Relaxed crystal structures

Zn2SiTe4 (I-42m), relaxed in HSEsol:
{"group": "I-42m", "cell": {"a": 6.113, "c": 11.086}, "sites": [["Zn", "4d", 0, 0.5, 0.25], ["Si", "2a", 0, 0, 0], ["Te", "8i", 0.2499, 0.2499, 0.386]]}

Mg2HgTe3 (Imm2), relaxed in HSEsol:
{"group": "Imm2", "cell": {"a": 4.586, "b": 13.653, "c": 6.39}, "sites": [["Hg", "2a", 0, 0, 0], ["Mg", "4d", 0, 0.3329, 0.0013], ["Te", "2b", 0, 0.5, 0.754], ["Te", "4d", 0, 0.1681, 0.7464]]}

MgGa2Te4 (I-4), relaxed in HSEsol:
{"group": "I-4", "cell": {"a": 6.154, "c": 11.632}, "sites": [["Mg", "2a", 0, 0, 0], ["Ga", "2b", 0, 0, 0.5], ["Ga", "2c", 0, 0.5, 0.25], ["Te", "8g", 0.2275, 0.247, 0.6372]]}

MgHgTe2 (I-42d), relaxed in HSEsol:
{"group": "I-42d", "cell": {"a": 6.444, "c": 12.951}, "sites": [["Mg", "4a", 0, 0, 0], ["Hg", "4b", 0, 0, 0.5], ["Te", "8d", 0.2458, 0.25, 0.125]]}
